Relaxed structures: R3m NiS(10-11) on P-3m1 Ge2Sb2Te5(0001)

4 cells of NiS(10-11) on 7 of Ge2Sb2Te5(0001), with [1-10-1] along [5-4-10]; the film is strained by +2.6% and −4.0% in the plane and +0.8% along its normal. The learned potential PET-MAD placed the film on the substrate, for up to three pairs of terminations. DFT then relaxed up to 6 Å on each side of the interface, with the rest of the substrate held and the rest of the film rigid, and the same atoms of each slab alone.

The interface (28 Ge, 48 Ni, 48 S, 28 Sb and 70 Te atoms), relaxed in r2SCAN+rVV10:
222
Lattice="-2.1216 11.0243 0 -8.4865 -7.3495 0 0 0 57.6" pbc="T T F"
Te -8.483 -2.448 6.611
Te -4.24 -2.448 6.611
Te -6.362 1.227 6.611
Te -2.118 1.227 6.611
Te -8.483 4.902 6.611
Te -4.24 4.902 6.611
Te -2.118 8.577 6.611
Sb -8.481 -7.346 8.317
Sb -6.359 -3.671 8.317
Sb -8.481 0.004 8.317
Sb -4.238 0.004 8.317
Sb -6.359 3.679 8.317
Sb -2.116 3.679 8.317
Sb -4.238 7.353 8.317
Te -8.485 -4.897 10.333
Te -6.363 -1.223 10.333
Te -2.12 -1.223 10.333
Te -8.485 2.452 10.333
Te -4.241 2.452 10.333
Te -6.363 6.127 10.333
Te -2.12 6.127 10.333
Ge -8.486 -2.45 11.993
Ge -4.243 -2.45 11.993
Ge -6.365 1.225 11.993
Ge -2.122 1.225 11.993
Ge -8.486 4.9 11.993
Ge -4.243 4.9 11.993
Ge -2.122 8.575 11.993
Te -6.365 -3.675 13.711
Te -8.486 0 13.711
Te -4.243 0 13.711
Te 0 0 13.711
Te -6.365 3.675 13.711
Te -2.122 3.675 13.711
Te -4.243 7.349 13.711
Ge -8.486 -4.9 15.43
Ge -6.365 -1.225 15.43
Ge -2.122 -1.225 15.43
Ge -8.486 2.45 15.43
Ge -4.243 2.45 15.43
Ge -6.365 6.125 15.43
Ge -2.122 6.125 15.43
Te -8.486 -2.45 17.09
Te -4.243 -2.45 17.09
Te -6.365 1.225 17.09
Te -2.122 1.225 17.09
Te -8.486 4.9 17.09
Te -4.243 4.9 17.09
Te -2.122 8.575 17.09
Sb -6.365 -3.675 19.119
Sb -8.486 0 19.119
Sb -4.243 0 19.119
Sb 0 0 19.119
Sb -6.365 3.675 19.119
Sb -2.122 3.675 19.119
Sb -4.243 7.349 19.119
Te -8.486 -4.9 20.822
Te -6.365 -1.225 20.822
Te -2.122 -1.225 20.822
Te -8.486 2.45 20.822
Te -4.243 2.45 20.822
Te -6.365 6.125 20.822
Te -2.122 6.125 20.822
Te -8.486 -2.45 23.932
Te -4.243 -2.45 23.932
Te -6.365 1.225 23.932
Te -2.122 1.225 23.932
Te -8.486 4.9 23.932
Te -4.243 4.9 23.932
Te -2.122 8.575 23.932
Sb -6.365 -3.675 25.634
Sb -8.486 0 25.634
Sb -4.243 0 25.634
Sb 0 0 25.634
Sb -6.365 3.675 25.634
Sb -2.122 3.675 25.634
Sb -4.243 7.349 25.634
Te -8.486 -4.9 27.664
Te -6.365 -1.225 27.664
Te -2.122 -1.225 27.664
Te -8.486 2.45 27.664
Te -4.243 2.45 27.664
Te -6.365 6.125 27.664
Te -2.122 6.125 27.664
Ge -8.486 -2.45 29.323
Ge -4.243 -2.45 29.323
Ge -6.365 1.225 29.323
Ge -2.122 1.225 29.323
Ge -8.486 4.9 29.323
Ge -4.243 4.9 29.323
Ge -2.122 8.575 29.323
Te -6.365 -3.675 31.042
Te -8.486 0 31.042
Te -4.243 0 31.042
Te 0 0 31.042
Te -6.365 3.675 31.042
Te -2.122 3.675 31.042
Te -4.243 7.349 31.042
Ge -8.486 -4.9 32.761
Ge -6.365 -1.225 32.761
Ge -2.122 -1.225 32.761
Ge -8.486 2.45 32.761
Ge -4.243 2.45 32.761
Ge -6.365 6.125 32.761
Ge -2.122 6.125 32.761
Te -2.081 8.605 34.349
Te -8.519 -2.463 34.402
Te -4.235 -2.39 34.404
Te -6.419 1.261 34.361
Te -8.506 4.827 34.374
Te -2.091 1.205 34.476
Te -4.207 4.874 34.523
Sb -6.363 -3.772 36.288
Sb -4.359 0.017 36.326
Sb -4.191 7.401 36.327
Sb -8.518 -0.015 36.429
Sb -6.382 3.64 36.602
Sb -10.537 3.677 36.563
Sb -2.179 3.721 36.581
Te -6.411 -1.406 37.969
Te -6.264 6.257 37.992
Te -2.353 -1.105 38.074
Te -2.147 6.188 38.152
Te -8.232 -4.959 38.264
Te -8.427 2.273 38.389
Te -4.313 2.65 38.383
S -1.905 3.553 40.39
S -7.336 5.163 40.435
S -2.855 8.903 40.361
S -6.111 0.012 40.463
Ni -2.743 -1.373 40.623
Ni -7.192 -5.046 40.704
Ni -3.961 4.087 40.707
Ni -8.136 0.667 40.799
Ni -5.354 -1.712 41.638
Ni -1.148 1.946 41.638
Ni -5.667 6.034 41.612
Ni -8.788 -3.094 41.679
Ni -9.891 2.412 41.69
Ni -2.163 7.381 41.719
Ni -4.554 0.601 41.826
Ni -6.48 3.731 41.79
S -3.555 -2.831 41.935
S -6.705 -3.401 42.003
S -8.802 -0.958 42.023
S -2.466 0.257 41.997
S -3.578 5.739 42.011
S -7.863 -6.476 42.163
S -4.651 2.717 42.234
S -7.865 2.161 42.316
S -5.609 -0.437 43.42
S -1.341 3.3 43.382
S -6.632 5.207 43.406
S -2.433 8.778 43.381
Ni -6.586 -5.152 43.627
Ni -2.368 -1.509 43.572
Ni -3.398 4.02 43.647
Ni -7.651 0.302 43.676
Ni -8.089 -3.339 44.525
Ni -3.848 0.318 44.519
Ni -0.395 1.637 44.498
Ni -9.11 2.167 44.481
Ni -5.693 3.494 44.489
Ni -1.489 7.154 44.521
Ni -4.661 -2.043 44.567
Ni -4.889 5.867 44.554
S -6.048 -3.658 45.221
S -8.187 -1.215 45.231
S -1.79 -0.011 45.176
S -3.909 2.476 45.247
S -9.195 4.322 45.21
S -2.851 5.522 45.211
S -4.95 8.001 45.175
S -7.094 1.843 45.26
S -8.965 -4.356 46.289
S -4.722 -0.681 46.289
S -10.026 1.156 46.289
S -5.783 4.831 46.289
Ni -6.752 0.018 46.608
Ni -2.509 3.692 46.608
Ni -7.813 5.53 46.608
Ni -3.57 9.204 46.608
Ni -7.941 -6.054 47.48
Ni -7.11 -3.659 47.482
Ni -3.698 -2.379 47.48
Ni -9.002 -0.542 47.48
Ni -2.866 0.016 47.482
Ni -8.171 1.853 47.482
Ni -4.758 3.133 47.48
Ni -3.927 5.528 47.482
S -5.06 -4.055 48.188
S -7.145 -1.501 48.186
S -0.816 -0.38 48.188
S -6.12 1.458 48.188
S -2.902 2.174 48.186
S -8.206 4.011 48.186
S -1.877 5.132 48.188
S -3.963 7.686 48.186
S -8.051 -4.676 49.34
S -3.808 -1.001 49.34
S -9.112 0.836 49.34
S -4.868 4.511 49.34
Ni -5.848 -0.297 49.711
Ni -1.605 3.378 49.711
Ni -6.909 5.215 49.711
Ni -2.666 8.89 49.711
Ni -6.186 -3.786 50.124
Ni -8.198 -1.02 50.124
Ni -1.943 -0.111 50.124
Ni -7.247 1.726 50.124
Ni -3.955 2.655 50.124
Ni -9.259 4.493 50.124
Ni -3.004 5.401 50.124
Ni -5.016 8.167 50.124
S -6.557 -1.902 51.132
S -5.41 1.406 51.129
S -2.313 1.772 51.132
S -7.618 3.61 51.132
S -1.167 5.081 51.129
S -6.471 6.919 51.129
S -3.374 7.285 51.132
S -2.227 10.593 51.129

The strained slab of R3m NiS(10-11) alone (48 Ni and 48 S atoms), relaxed in r2SCAN+rVV10:
96
Lattice="-2.1216 11.0243 0 -8.4865 -7.3495 0 0 0 24" pbc="T T F"
S -6.234 -0.166 6.63
S -1.993 3.509 6.631
S -7.296 5.347 6.63
S -3.053 9.021 6.63
Ni -7.088 -5.015 7.283
Ni -2.844 -1.34 7.283
Ni -8.148 0.497 7.282
Ni -3.906 4.172 7.284
Ni -8.881 -3.111 7.905
Ni -5.431 -1.728 7.906
Ni -4.637 0.564 7.906
Ni -1.188 1.947 7.906
Ni -9.941 2.401 7.906
Ni -6.492 3.785 7.905
Ni -5.698 6.076 7.905
Ni -2.248 7.46 7.906
S -7.929 -6.528 8.442
S -6.814 -3.305 8.442
S -3.686 -2.853 8.441
S -8.99 -1.016 8.44
S -2.57 0.369 8.442
S -7.874 2.206 8.441
S -4.748 2.659 8.442
S -3.631 5.882 8.442
S -5.54 -0.408 9.661
S -1.296 3.268 9.662
S -6.6 5.105 9.661
S -2.357 8.78 9.662
Ni -6.526 -5.211 9.93
Ni -2.283 -1.536 9.93
Ni -7.587 0.301 9.93
Ni -3.343 3.976 9.931
Ni -7.989 -3.367 10.757
Ni -4.574 -2.079 10.758
Ni -3.746 0.308 10.757
Ni -0.33 1.596 10.758
Ni -9.051 2.145 10.758
Ni -5.634 3.433 10.758
Ni -4.807 5.82 10.757
Ni -1.391 7.108 10.758
S -5.962 -3.698 11.493
S -8.08 -1.238 11.492
S -1.719 -0.023 11.493
S -7.023 1.815 11.492
S -3.837 2.437 11.492
S -9.141 4.274 11.492
S -2.779 5.49 11.493
S -4.897 7.949 11.492
S -8.868 -4.398 12.536
S -4.625 -0.723 12.536
S -9.929 1.114 12.536
S -5.686 4.789 12.536
Ni -6.655 -0.025 12.855
Ni -2.412 3.65 12.855
Ni -7.716 5.487 12.855
Ni -3.473 9.162 12.855
Ni -7.844 -6.096 13.727
Ni -7.013 -3.701 13.729
Ni -3.601 -2.421 13.727
Ni -8.905 -0.584 13.727
Ni -2.769 -0.027 13.729
Ni -8.074 1.811 13.729
Ni -4.661 3.091 13.727
Ni -3.83 5.486 13.729
S -4.963 -4.097 14.435
S -7.048 -1.543 14.432
S -0.719 -0.422 14.435
S -6.024 1.415 14.435
S -2.805 2.132 14.432
S -8.109 3.969 14.432
S -1.78 5.09 14.435
S -3.866 7.644 14.432
S -7.954 -4.718 15.587
S -3.711 -1.044 15.587
S -9.015 0.794 15.587
S -4.771 4.469 15.587
Ni -5.751 -0.339 15.957
Ni -1.508 3.336 15.957
Ni -6.812 5.173 15.957
Ni -2.569 8.848 15.957
Ni -6.089 -3.828 16.371
Ni -8.101 -1.062 16.371
Ni -1.846 -0.153 16.371
Ni -7.15 1.684 16.371
Ni -3.858 2.613 16.371
Ni -9.162 4.45 16.371
Ni -2.907 5.359 16.371
Ni -4.919 8.125 16.371
S -6.46 -1.945 17.378
S -5.313 1.364 17.376
S -2.216 1.73 17.378
S -7.521 3.567 17.378
S -1.07 5.039 17.376
S -6.374 6.876 17.376
S -3.277 7.242 17.378
S -2.13 10.551 17.376
